Relaxed surfaces of TiNb4Mo3 (Pmmm)

Miller indices refer to the conventional cell with roughly a = 3.2 Å, b = 4.6 Å, c = 9.2 Å. A slab's termination, or an adsorbate's site, needn't be the most stable one. Unless it was free, the lattice is the bulk crystal's, which may come from another functional.

A (001) slab with CO added as an adsorbate (CMo6Nb8OTi2), relaxed in RPBE with the first 8 atoms held:
18
Lattice="3.2508 4.6177 0 -3.2508 4.6177 0 0 0 21.7184" pbc="T T F"
Mo 0 2.309 6.302
Nb -1.625 4.618 6.288
Nb 1.625 4.618 6.288
Mo 0 6.927 6.302
Mo 0 0 8.478
Nb -1.625 2.309 8.478
Nb 1.625 2.309 8.478
Mo 0 4.618 8.478
Mo 0 2.312 10.805
Nb -1.629 4.612 10.765
Nb 1.629 4.612 10.765
Mo 0 6.909 10.789
Nb -1.602 6.898 12.987
Nb 1.603 6.898 12.988
Ti 0 0.017 13.147
Ti 0 4.608 13.109
C 0 1.624 14.316
O 0 2.986 14.434

A (001) slab with CO added as an adsorbate (CMo6Nb8OTi2), relaxed in RPBE with the first 8 atoms held:
18
Lattice="3.2508 4.6177 0 -3.2508 4.6177 0 0 0 21.7184" pbc="T T F"
Mo 0 2.309 6.302
Nb -1.625 4.618 6.288
Nb 1.625 4.618 6.288
Mo 0 6.927 6.302
Mo 0 0 8.478
Nb -1.625 2.309 8.478
Nb 1.625 2.309 8.478
Mo 0 4.618 8.478
Nb -1.625 4.615 10.741
Mo -0.009 2.304 10.837
Nb 1.625 4.612 10.751
Mo 0.008 6.921 10.837
Nb 1.625 6.895 12.946
Ti 0.028 4.607 13.067
Ti 3.223 4.606 13.067
Nb -1.626 6.888 13.054
C 1.626 3.849 14.313
O 1.626 5.18 14.464
